Relaxed structures: P213 PtAl(100) on P63/mcm Nb5N6(10-10)

5 cells of PtAl(100) on 2 of Nb5N6(10-10), with [02-1] along [0001]; the film is strained by −4.5% and −4.6% in the plane and +5.1% along its normal. The learned potential PET-MAD placed the film on the substrate, for up to three pairs of terminations. DFT then relaxed up to 6 Å on each side of the interface, with the rest of the substrate held and the rest of the film rigid, and the same atoms of each slab alone.

The interface (50 Al, 72 N, 60 Nb and 50 Pt atoms), relaxed in r2SCAN+rVV10:
232
Lattice="0 10.3869 0 -10.3995 0 0 0 0 38.4" pbc="T T F"
N -9.639 1.29 6.619
N -4.44 1.29 6.619
Nb -5.894 2.599 6.638
Nb -0.695 2.599 6.638
N -9.639 3.904 6.619
N -4.439 3.904 6.619
N -5.956 6.483 6.623
N -0.756 6.483 6.623
Nb -9.706 7.793 6.642
Nb -4.506 7.793 6.642
N -5.959 9.1 6.623
N -0.759 9.1 6.623
Nb -5.202 0.007 7.868
Nb -0.002 0.007 7.868
Nb -10.398 5.193 7.867
Nb -5.198 5.193 7.867
N -6.896 1.284 8.013
N -1.696 1.284 8.013
Nb -8.634 2.598 7.986
Nb -3.434 2.598 7.986
N -6.896 3.911 8.013
N -1.696 3.911 8.013
N -8.704 6.478 8.018
N -3.504 6.478 8.018
Nb -6.965 7.793 7.986
Nb -1.765 7.793 7.986
N -8.704 9.105 8.017
N -3.504 9.105 8.017
N -9.472 1.284 9.477
N -4.272 1.284 9.477
N -9.475 3.911 9.476
N -4.276 3.911 9.476
N -6.126 6.478 9.476
N -0.926 6.478 9.476
N -6.125 9.103 9.478
N -0.925 9.103 9.478
Nb -7.8 0 9.563
Nb -2.6 0 9.563
Nb -6.015 2.596 9.559
Nb -0.816 2.596 9.559
Nb -7.796 5.19 9.561
Nb -2.596 5.19 9.561
Nb -9.583 7.791 9.559
Nb -4.383 7.791 9.559
N -6.952 1.268 11.013
N -1.752 1.268 11.013
Nb -8.687 2.598 11.031
Nb -3.487 2.598 11.031
N -6.948 3.927 11.014
N -1.748 3.927 11.014
N -8.646 6.463 11.012
N -3.446 6.463 11.012
Nb -6.912 7.791 11.032
Nb -1.712 7.791 11.032
N -8.652 9.121 11.013
N -3.453 9.121 11.013
Nb -7.8 0 12.518
Nb -2.6 0 12.518
N -9.515 1.266 12.55
N -4.315 1.266 12.55
Nb -6.043 2.597 12.478
Nb -0.843 2.597 12.478
N -9.515 3.927 12.55
N -4.315 3.927 12.55
Nb -7.8 5.193 12.518
Nb -2.6 5.193 12.518
N -6.084 6.46 12.55
N -0.885 6.46 12.55
Nb -9.556 7.79 12.478
Nb -4.356 7.79 12.478
N -6.084 9.12 12.55
N -0.885 9.12 12.55
Nb -5.194 0.004 14.037
N -6.901 1.261 13.987
N -1.715 1.265 13.982
Nb -8.623 2.595 14.041
N -6.903 3.939 13.991
N -1.711 3.938 13.975
Nb -10.395 5.205 14.03
N -8.693 6.457 13.995
N -3.489 6.452 13.998
N -8.692 9.131 13.99
N -3.494 9.125 13.997
Nb -0.003 0.006 14.053
Nb -3.441 2.604 14.062
Nb -5.197 5.194 14.102
Nb -6.965 7.787 14.055
Nb -1.765 7.794 14.063
N -9.559 1.263 15.5
N -4.344 1.289 15.518
Nb -6.087 2.611 15.512
Nb -0.893 2.6 15.472
N -9.541 3.917 15.465
N -6.026 6.451 15.55
N -0.854 6.489 15.512
Nb -9.506 7.806 15.527
Nb -4.297 7.783 15.532
N -6.047 9.095 15.497
N -0.839 9.129 15.519
N -4.364 3.956 15.566
Nb -8.599 2.609 16.942
N -1.696 1.321 17.033
Nb -3.402 2.631 17.009
Nb -0.1 5.139 16.96
Nb -1.772 7.749 17.023
Nb -6.978 7.807 16.974
Nb -5.224 10.383 16.984
Nb -0.035 0.011 17.087
N -6.886 1.287 17.052
N -6.922 3.926 17.087
N -1.759 3.954 17.067
N -8.741 6.513 17.085
N -3.473 6.492 17.137
N -8.702 9.108 17.073
N -3.491 9.085 17.094
Nb -5.176 5.247 17.185
Nb -2.618 0.026 18.353
N -4.317 1.221 18.432
Nb -0.638 2.665 18.424
N -9.449 3.983 18.388
Nb -7.887 5.204 18.359
Nb -7.806 10.342 18.441
N -9.444 1.287 18.467
Nb -5.912 2.594 18.497
N -0.81 6.33 18.466
N -0.932 9.112 18.469
N -6.129 9.154 18.456
N -6.182 6.529 18.611
Nb -4.453 7.786 18.605
Nb -9.726 7.877 18.59
N -4.296 3.908 18.653
Nb -2.711 5.199 18.671
Al -6.868 7.815 20.063
Al -9.235 1.437 20.447
Al -0.603 5.652 20.405
Pt -4.5 0.923 20.57
Al -4.646 3.562 20.648
Pt -2.651 7.091 20.714
Pt -8.839 9.349 20.706
Pt -6.686 5.021 20.758
Pt -0.611 3.171 20.875
Al -2.72 9.539 20.87
Pt -6.958 2.243 21.01
Pt -8.875 6.551 21.124
Pt -4.959 8.562 21.534
Al -8.773 3.973 21.601
Al -6.702 10.268 21.579
Al -2.556 1.887 21.672
Al -4.655 6.085 21.676
Al -0.45 8.094 21.724
Pt -0.68 0.292 21.75
Pt -2.753 4.495 21.762
Al -4.303 0.126 23.147
Pt -8.597 0.623 23.12
Al -6.383 4.228 23.148
Pt -6.61 6.78 23.114
Al -8.469 8.432 23.131
Pt -4.506 2.617 23.183
Pt -0.259 4.817 23.186
Al -0.112 2.276 23.266
Al -2.189 6.406 23.285
Pt -2.418 8.851 23.283
Pt -6.385 9.482 24.143
Pt -2.199 1.176 24.215
Al -6.567 1.623 24.189
Pt -8.418 3.287 24.19
Al -2.382 3.698 24.215
Pt -4.313 5.334 24.194
Al -8.609 5.805 24.185
Al -4.518 7.844 24.201
Al -0.273 9.949 24.208
Pt -0.075 7.439 24.257
Pt -4.645 0.884 25.747
Al -8.98 1.297 25.727
Al -4.835 3.362 25.748
Al -6.91 7.525 25.727
Pt -0.477 2.969 25.789
Pt -6.717 5.041 25.767
Al -0.671 5.45 25.758
Pt -2.569 7.125 25.787
Pt -8.787 9.204 25.781
Al -2.759 9.603 25.778
Pt -0.689 0.262 26.762
Al -2.56 1.913 26.768
Pt -6.929 2.339 26.762
Al -8.8 3.99 26.768
Pt -2.769 4.416 26.762
Al -4.64 6.067 26.768
Pt -9.009 6.494 26.762
Al -0.48 8.145 26.768
Pt -4.849 8.571 26.762
Al -6.72 10.222 26.768
Al -4.29 0.145 28.31
Pt -8.634 0.555 28.319
Al -0.13 2.223 28.31
Pt -4.474 2.633 28.319
Al -6.37 4.3 28.31
Pt -0.315 4.71 28.319
Al -2.21 6.378 28.31
Pt -6.554 6.787 28.319
Al -8.45 8.455 28.31
Pt -2.395 8.865 28.319
Pt -2.181 1.162 29.251
Pt -8.42 3.239 29.251
Pt -4.261 5.316 29.251
Pt -0.101 7.394 29.251
Pt -6.34 9.471 29.251
Al -6.536 1.602 29.353
Al -2.376 3.679 29.353
Al -8.616 5.757 29.353
Al -4.456 7.834 29.353
Al -0.296 9.912 29.353
Pt -4.601 0.851 30.851
Al -8.954 1.266 30.949
Pt -0.441 2.929 30.851
Al -4.794 3.343 30.949
Pt -6.681 5.006 30.851
Al -0.634 5.421 30.949
Pt -2.521 7.083 30.851
Al -6.874 7.498 30.949
Pt -8.761 9.161 30.851
Al -2.714 9.575 30.949
Pt -0.69 0.231 31.813
Al -2.557 1.907 31.848
Pt -6.93 2.308 31.813
Al -8.796 3.984 31.848
Pt -2.77 4.385 31.813
Al -4.637 6.061 31.848
Pt -9.01 6.463 31.813
Al -0.477 8.139 31.848
Pt -4.85 8.54 31.813
Al -6.716 10.216 31.848

The strained slab of P213 PtAl(100) alone (50 Al and 50 Pt atoms), relaxed in r2SCAN+rVV10:
100
Lattice="0 10.3869 0 -10.3995 0 0 0 0 25.6" pbc="T T F"
Al -8.989 1.407 7.222
Al -4.829 3.485 7.222
Al -0.669 5.562 7.222
Al -6.909 7.639 7.221
Al -2.749 9.717 7.222
Pt -4.594 0.981 7.256
Pt -0.434 3.058 7.256
Pt -6.674 5.136 7.256
Pt -2.514 7.213 7.256
Pt -8.754 9.291 7.256
Al -2.544 1.997 8.095
Al -8.784 4.074 8.095
Al -4.624 6.152 8.095
Al -0.464 8.229 8.095
Al -6.704 10.307 8.095
Pt -0.678 0.344 8.205
Pt -6.918 2.421 8.205
Pt -2.758 4.498 8.205
Pt -8.998 6.576 8.205
Pt -4.838 8.653 8.205
Al -4.276 0.27 9.719
Al -0.116 2.347 9.719
Al -6.356 4.425 9.719
Al -2.196 6.502 9.719
Al -8.436 8.579 9.719
Pt -8.613 0.686 9.791
Pt -4.453 2.764 9.791
Pt -0.293 4.841 9.791
Pt -6.533 6.919 9.791
Pt -2.373 8.996 9.791
Pt -2.18 1.307 10.721
Al -6.524 1.741 10.748
Pt -8.42 3.385 10.721
Al -2.364 3.818 10.748
Pt -4.26 5.462 10.721
Al -8.604 5.895 10.748
Pt -0.101 7.54 10.721
Al -4.444 7.973 10.748
Pt -6.34 9.617 10.721
Al -0.284 10.05 10.748
Pt -4.602 0.99 12.308
Al -8.953 1.404 12.299
Pt -0.442 3.067 12.308
Al -4.794 3.481 12.299
Pt -6.682 5.145 12.308
Al -0.634 5.559 12.299
Pt -2.522 7.222 12.308
Al -6.873 7.636 12.299
Pt -8.762 9.3 12.308
Al -2.714 9.713 12.299
Pt -0.653 0.366 13.295
Al -2.523 2.017 13.301
Pt -6.892 2.444 13.295
Al -8.763 4.095 13.301
Pt -2.732 4.521 13.295
Al -4.603 6.172 13.301
Pt -8.972 6.599 13.295
Al -0.444 8.249 13.301
Pt -4.812 8.676 13.295
Al -6.683 10.327 13.301
Al -4.253 0.25 14.843
Al -0.094 2.328 14.843
Al -6.333 4.405 14.843
Al -2.174 6.482 14.843
Al -8.413 8.56 14.843
Pt -8.598 0.66 14.852
Pt -4.438 2.738 14.852
Pt -0.278 4.815 14.852
Pt -6.518 6.892 14.852
Pt -2.358 8.97 14.852
Pt -2.144 1.266 15.785
Pt -8.384 3.344 15.785
Pt -4.224 5.421 15.785
Pt -0.064 7.499 15.785
Pt -6.304 9.576 15.785
Al -6.499 1.707 15.887
Al -2.339 3.784 15.887
Al -8.579 5.862 15.887
Al -4.419 7.939 15.887
Al -0.26 10.017 15.887
Pt -4.564 0.956 17.384
Pt -0.405 3.034 17.384
Pt -6.644 5.111 17.384
Pt -2.485 7.188 17.384
Pt -8.724 9.266 17.384
Al -8.917 1.371 17.483
Al -4.757 3.448 17.483
Al -0.598 5.526 17.483
Al -6.837 7.603 17.483
Al -2.677 9.68 17.483
Pt -0.653 0.336 18.346
Pt -6.893 2.413 18.346
Pt -2.733 4.49 18.346
Pt -8.973 6.568 18.346
Pt -4.813 8.645 18.346
Al -2.52 2.012 18.381
Al -8.76 4.089 18.381
Al -4.6 6.166 18.381
Al -0.44 8.244 18.381
Al -6.68 10.321 18.381

The interface (50 Al, 72 N, 60 Nb and 50 Pt atoms), relaxed in r2SCAN+rVV10:
232
Lattice="0 10.3869 0 -10.3995 0 0 0 0 40.32" pbc="T T F"
N -5.897 6.431 7.162
N -0.698 6.431 7.162
Nb -9.706 7.79 7.209
Nb -4.507 7.79 7.209
N -5.897 9.153 7.158
N -0.697 9.153 7.158
Nb -6.958 7.79 8.535
Nb -1.758 7.79 8.535
N -6.915 1.235 8.615
N -1.715 1.235 8.615
Nb -8.427 2.609 8.648
Nb -3.228 2.609 8.648
N -6.912 3.962 8.61
N -1.712 3.962 8.61
Nb -5.366 5.254 8.643
Nb -0.166 5.254 8.643
N -8.701 6.457 8.586
N -3.501 6.457 8.586
N -8.701 9.125 8.581
N -3.502 9.125 8.581
Nb -5.374 10.322 8.649
Nb -0.174 10.322 8.649
N -9.489 1.32 9.998
N -4.29 1.32 9.998
N -9.494 3.88 10.012
N -4.294 3.88 10.012
N -6.099 6.459 10.038
N -0.899 6.459 10.038
N -6.1 9.117 10.041
N -0.9 9.117 10.041
Nb -7.866 0.032 10.093
Nb -2.666 0.032 10.093
Nb -6.004 2.6 10.095
Nb -0.804 2.6 10.095
Nb -7.862 5.161 10.092
Nb -2.662 5.161 10.092
Nb -9.528 7.792 10.128
Nb -4.329 7.792 10.128
N -6.969 1.261 11.584
N -1.769 1.261 11.584
Nb -8.693 2.599 11.607
Nb -3.493 2.599 11.607
N -6.964 3.934 11.584
N -1.764 3.934 11.584
N -8.634 6.477 11.601
N -3.435 6.477 11.601
Nb -6.897 7.791 11.607
Nb -1.698 7.791 11.607
N -8.641 9.108 11.603
N -3.441 9.108 11.603
Nb -6.043 2.597 13.047
Nb -0.843 2.597 13.047
Nb -9.556 7.79 13.047
Nb -4.356 7.79 13.047
Nb -7.8 0 13.088
Nb -2.6 0 13.088
N -9.515 1.266 13.119
N -4.315 1.266 13.119
N -9.515 3.927 13.119
N -4.315 3.927 13.119
Nb -7.8 5.193 13.088
Nb -2.6 5.193 13.088
N -6.084 6.46 13.119
N -0.885 6.46 13.119
N -6.084 9.12 13.119
N -0.885 9.12 13.119
Nb -5.2 0 14.589
Nb 0 0 14.589
N -6.915 1.266 14.557
N -1.715 1.266 14.557
Nb -8.643 2.597 14.629
Nb -3.443 2.597 14.629
N -6.915 3.927 14.557
N -1.715 3.927 14.557
Nb -5.2 5.193 14.589
Nb 0 5.193 14.589
N -8.684 6.46 14.557
N -3.485 6.46 14.557
Nb -6.956 7.79 14.629
Nb -1.756 7.79 14.629
N -8.684 9.12 14.557
N -3.485 9.12 14.557
N -9.557 1.252 16.08
N -4.368 1.266 16.074
Nb -6.104 2.604 16.075
Nb -0.891 2.585 16.075
N -9.552 3.918 16.07
N -4.372 3.94 16.07
N -6.031 6.468 16.09
N -0.816 6.46 16.082
Nb -9.496 7.798 16.098
Nb -4.31 7.811 16.098
N -6.031 9.138 16.093
N -0.807 9.13 16.094
Nb -8.627 2.575 17.523
Nb -3.443 2.591 17.507
Nb -1.798 7.784 17.543
Nb -5.208 0.073 17.647
N -1.693 1.268 17.599
N -6.901 3.932 17.605
N -1.684 3.922 17.567
Nb -10.277 5.22 17.603
Nb -5.168 5.226 17.63
Nb -6.99 7.81 17.561
N -6.898 1.262 17.661
N -8.681 6.498 17.681
N -3.514 6.543 17.675
N -8.674 9.089 17.705
N -3.517 9.117 17.681
Nb -10.28 10.361 17.67
Nb -2.468 5.124 18.939
N -9.49 3.925 18.996
N -4.288 3.946 19.012
N -0.937 6.406 18.981
N -0.903 9.092 19.026
N -6.099 9.158 19.006
Nb -2.435 10.367 19.008
N -9.458 1.244 19.082
N -4.282 1.269 19.061
Nb -6.006 2.642 19.08
Nb -0.831 2.575 19.123
Nb -7.65 5.221 19.127
N -6.108 6.503 19.081
Nb -9.744 7.788 19.162
Nb -4.525 7.804 19.155
Nb -7.742 10.246 19.36
N -1.795 4.022 20.41
N -1.836 1.243 20.518
N -6.999 1.399 20.526
Nb -8.691 2.69 20.468
Nb -3.45 2.672 20.49
N -6.94 3.962 20.501
Pt -2.947 8.182 21.323
Pt -9.077 6.156 21.564
Al -8.741 8.627 21.707
Al -0.583 4.479 21.82
Al -2.514 0.167 22.004
Al -4.565 6.497 22.027
Pt -6.895 10.26 22.041
Pt -0.532 1.917 22.095
Al -6.447 2.471 22.051
Al -6.958 5.057 22.217
Pt -4.611 4.084 22.348
Al -0.706 7.182 22.565
Pt -6.691 7.496 22.889
Al -4.775 9.119 22.869
Pt -4.503 1.259 23.027
Pt -8.719 3.429 23.046
Pt -0.473 9.561 22.995
Al -8.981 0.79 23.094
Pt -2.45 5.601 23.16
Al -2.642 2.921 23.273
Pt -9.15 7.801 24.398
Pt -7.021 1.582 24.541
Al -9.248 5.384 24.464
Al -7.207 9.442 24.505
Al -0.974 1.136 24.617
Pt -0.73 3.683 24.593
Pt -4.989 5.772 24.581
Al -3.058 7.432 24.645
Pt -2.901 9.866 24.589
Al -5.164 3.254 24.667
Al -7.084 6.802 25.484
Al -0.781 8.847 25.54
Pt -9.281 0.091 25.582
Al -4.973 0.545 25.579
Al -9.088 2.632 25.602
Pt -7.232 4.285 25.614
Al -2.873 4.74 25.604
Pt -0.934 6.35 25.594
Pt -5.183 8.427 25.595
Pt -3.074 2.19 25.65
Al -2.513 0.201 27.149
Pt -0.622 1.884 27.147
Al -6.683 2.296 27.131
Al -0.432 4.377 27.135
Al -4.618 6.453 27.126
Al -8.764 8.507 27.1
Pt -4.79 3.974 27.176
Pt -8.941 6.05 27.15
Pt -2.712 8.117 27.155
Pt -6.875 10.195 27.151
Al -8.951 0.834 28.149
Pt -4.582 1.26 28.143
Al -2.711 2.911 28.149
Pt -8.742 3.338 28.143
Al -6.871 4.989 28.149
Pt -2.502 5.415 28.143
Al -0.631 7.066 28.149
Pt -6.662 7.493 28.143
Al -4.791 9.143 28.149
Pt -0.422 9.57 28.143
Al -0.982 1.144 29.691
Pt -7.037 1.554 29.7
Al -5.141 3.222 29.691
Pt -0.797 3.632 29.7
Al -9.301 5.299 29.691
Pt -4.957 5.709 29.7
Al -3.062 7.376 29.691
Pt -9.117 7.786 29.7
Al -7.221 9.454 29.691
Pt -2.877 9.864 29.7
Pt -9.331 0.083 30.633
Pt -3.091 2.16 30.633
Pt -7.251 4.238 30.633
Pt -1.011 6.315 30.633
Pt -5.171 8.393 30.633
Al -4.975 0.524 30.735
Al -9.135 2.601 30.735
Al -2.896 4.678 30.735
Al -7.055 6.756 30.735
Al -0.816 8.833 30.735
Pt -0.67 1.85 32.232
Pt -4.83 3.928 32.232
Pt -8.99 6.005 32.232
Pt -2.75 8.082 32.232
Pt -6.91 10.16 32.232
Al -2.558 0.187 32.331
Al -6.717 2.265 32.331
Al -0.478 4.342 32.331
Al -4.638 6.42 32.331
Al -8.797 8.497 32.331
Al -8.955 0.828 33.229
Pt -4.582 1.23 33.195
Al -2.715 2.906 33.229
Pt -8.741 3.307 33.195
Al -6.875 4.983 33.229
Pt -2.502 5.384 33.195
Al -0.635 7.06 33.229
Pt -6.661 7.462 33.195
Al -4.795 9.138 33.229
Pt -0.422 9.539 33.195

The interface (50 Al, 72 N, 60 Nb and 50 Pt atoms), relaxed in r2SCAN+rVV10:
232
Lattice="0 10.3869 0 -10.3995 0 0 0 0 38.4" pbc="T T F"
N -6.847 1.208 6.694
N -1.647 1.208 6.694
N -6.845 3.986 6.689
N -1.645 3.986 6.689
N -8.75 6.404 6.698
N -3.55 6.404 6.698
N -8.754 9.18 6.693
N -3.554 9.18 6.693
Nb -8.361 2.602 6.786
Nb -3.161 2.602 6.786
Nb -7.24 7.792 6.788
Nb -2.04 7.792 6.788
Nb -5.199 0.002 6.917
Nb 0 0.002 6.917
Nb -10.395 5.19 6.91
Nb -5.196 5.19 6.91
N -9.504 1.274 8.149
N -4.304 1.274 8.149
N -6.092 6.465 8.147
N -0.892 6.465 8.147
Nb -7.795 0.001 8.189
Nb -2.595 0.001 8.189
Nb -6.025 2.6 8.225
Nb -0.825 2.6 8.225
N -9.51 3.923 8.157
N -4.31 3.923 8.157
Nb -7.795 5.187 8.185
Nb -2.595 5.187 8.185
Nb -9.576 7.791 8.226
Nb -4.377 7.791 8.226
N -6.09 9.114 8.155
N -0.89 9.114 8.155
N -6.965 1.273 9.725
N -1.765 1.273 9.725
Nb -8.692 2.598 9.736
Nb -3.492 2.598 9.736
N -6.961 3.922 9.725
N -1.761 3.922 9.725
N -8.631 6.467 9.726
N -3.431 6.467 9.726
Nb -6.906 7.79 9.739
Nb -1.707 7.79 9.739
N -8.637 9.115 9.726
N -3.437 9.115 9.726
N -9.508 1.272 11.243
N -4.308 1.272 11.243
Nb -6.037 2.596 11.175
Nb -0.837 2.596 11.175
N -9.512 3.922 11.241
N -4.312 3.922 11.241
Nb -7.802 5.191 11.21
Nb -2.603 5.191 11.21
N -6.091 6.464 11.246
N -0.891 6.464 11.246
Nb -9.562 7.79 11.176
Nb -4.362 7.79 11.176
N -6.088 9.117 11.242
N -0.889 9.117 11.242
Nb -7.8 10.384 11.209
Nb -2.601 10.384 11.209
Nb -5.2 0 12.707
Nb 0 0 12.707
N -6.915 1.266 12.675
N -1.715 1.266 12.675
Nb -8.643 2.597 12.747
Nb -3.443 2.597 12.747
N -6.915 3.927 12.675
N -1.715 3.927 12.675
Nb -5.2 5.193 12.707
Nb 0 5.193 12.707
N -8.684 6.46 12.675
N -3.485 6.46 12.675
Nb -6.956 7.79 12.747
Nb -1.756 7.79 12.747
N -8.684 9.12 12.675
N -3.485 9.12 12.675
N -4.374 1.249 14.216
N -9.572 1.262 14.195
Nb -6.098 2.59 14.22
Nb -0.908 2.602 14.202
N -9.58 3.938 14.196
N -4.368 3.933 14.217
N -6.013 6.451 14.215
N -0.845 6.454 14.191
Nb -9.5 7.794 14.194
Nb -4.293 7.789 14.224
N -6.018 9.128 14.211
N -0.833 9.135 14.201
Nb -8.637 2.596 15.644
Nb -6.96 7.794 15.646
Nb -1.774 7.785 15.649
Nb -0.001 0.001 15.736
N -1.695 1.275 15.728
Nb -3.44 2.587 15.668
N -6.873 3.909 15.723
N -1.715 3.927 15.745
Nb -0.04 5.215 15.732
N -8.71 6.471 15.678
N -8.701 9.116 15.722
N -6.894 1.272 15.76
Nb -5.151 5.227 15.765
N -3.5 6.471 15.801
N -3.51 9.103 15.787
Nb -5.187 10.364 15.788
N -9.529 3.947 17.135
N -0.876 9.135 17.141
N -4.345 1.234 17.213
N -9.51 1.27 17.176
Nb -0.814 2.597 17.209
N -4.303 3.914 17.22
Nb -7.807 5.199 17.181
N -6.088 6.453 17.191
N -0.891 6.461 17.187
Nb -9.573 7.78 17.191
N -6.105 9.12 17.212
Nb -7.801 0.022 17.332
Nb -6.051 2.604 17.264
Nb -4.36 7.799 17.339
Nb -2.578 0.032 17.372
Nb -2.555 5.105 17.42
N -8.608 6.43 18.521
N -7.073 1.316 18.637
Nb -8.701 2.628 18.622
N -7.059 3.986 18.574
N -3.236 6.522 18.634
Nb -7.013 7.747 18.643
N -8.602 9.062 18.595
N -3.293 9.094 18.611
N -1.703 1.285 18.686
Nb -3.462 2.506 18.666
N -1.787 3.857 18.718
Nb -1.652 7.897 18.674
Al -1.064 2.429 20.147
Al -9.387 8.735 20.298
Al -7.188 4.401 20.406
Pt -9.137 6.197 20.493
Al -3.395 6.458 20.494
Pt -0.925 10.219 20.534
Pt -5.24 8.147 20.6
Al -5.221 0.195 20.676
Pt -7.048 1.781 20.706
Pt -2.999 4.014 20.809
Pt -9.406 3.341 21.229
Pt -1.17 7.468 21.314
Al -9.246 0.827 21.495
Pt -3.143 1.255 21.503
Al -0.802 5.012 21.545
Al -3.016 9.108 21.496
Al -5.025 2.856 21.62
Al -7.162 7.016 21.636
Pt -5.307 5.389 21.652
Pt -7.409 9.534 21.699
Pt -0.719 1.554 23.029
Al -8.89 5.217 23.029
Al -0.577 9.418 22.982
Pt -7.018 3.568 23.078
Pt -2.792 5.713 23.093
Pt -9.128 7.718 23.08
Al -6.773 1.088 23.173
Al -2.61 3.184 23.153
Al -4.7 7.336 23.161
Pt -4.878 9.799 23.166
Pt -8.905 0.03 24.078
Al -2.775 0.495 24.081
Pt -4.673 2.124 24.138
Al -9.068 2.558 24.087
Pt -0.525 4.213 24.1
Al -4.891 4.632 24.131
Pt -6.807 6.259 24.104
Al -0.734 6.723 24.117
Pt -2.581 8.372 24.102
Al -7.003 8.768 24.147
Al -1.077 2.223 25.637
Al -9.414 8.456 25.648
Al -5.247 0.147 25.677
Pt -7.146 1.82 25.668
Pt -2.965 3.902 25.691
Al -7.333 4.295 25.654
Pt -9.214 5.973 25.67
Al -3.162 6.384 25.656
Pt -5.052 8.048 25.683
Pt -0.896 10.131 25.678
Al -9.217 0.771 26.671
Pt -3.186 1.197 26.665
Al -5.057 2.848 26.671
Pt -9.426 3.275 26.665
Al -0.897 4.925 26.671
Pt -5.266 5.352 26.665
Al -7.137 7.003 26.671
Pt -1.107 7.429 26.665
Al -2.977 9.08 26.671
Pt -7.346 9.507 26.665
Al -6.787 1.081 28.213
Pt -0.732 1.491 28.222
Al -2.627 3.158 28.213
Pt -6.972 3.568 28.222
Al -8.867 5.236 28.213
Pt -2.812 5.646 28.222
Al -4.707 7.313 28.213
Pt -9.052 7.723 28.222
Al -0.547 9.391 28.213
Pt -4.892 9.8 28.222
Pt -8.838 0.02 29.155
Pt -4.678 2.097 29.155
Pt -0.518 4.175 29.155
Pt -6.758 6.252 29.155
Pt -2.598 8.329 29.155
Al -2.793 0.46 29.257
Al -9.033 2.538 29.257
Al -4.873 4.615 29.257
Al -0.713 6.692 29.257
Al -6.953 8.77 29.257
Pt -7.098 1.787 30.754
Pt -2.938 3.864 30.754
Pt -9.178 5.942 30.754
Pt -5.018 8.019 30.754
Pt -0.859 10.097 30.754
Al -5.211 0.124 30.853
Al -1.051 2.201 30.853
Al -7.291 4.279 30.853
Al -3.131 6.356 30.853
Al -9.371 8.434 30.853
Pt -3.187 1.166 31.717
Pt -9.427 3.244 31.717
Pt -5.267 5.321 31.717
Pt -1.107 7.398 31.717
Pt -7.347 9.476 31.717
Al -9.214 0.765 31.752
Al -5.054 2.842 31.752
Al -0.894 4.92 31.752
Al -7.134 6.997 31.752
Al -2.974 9.074 31.752
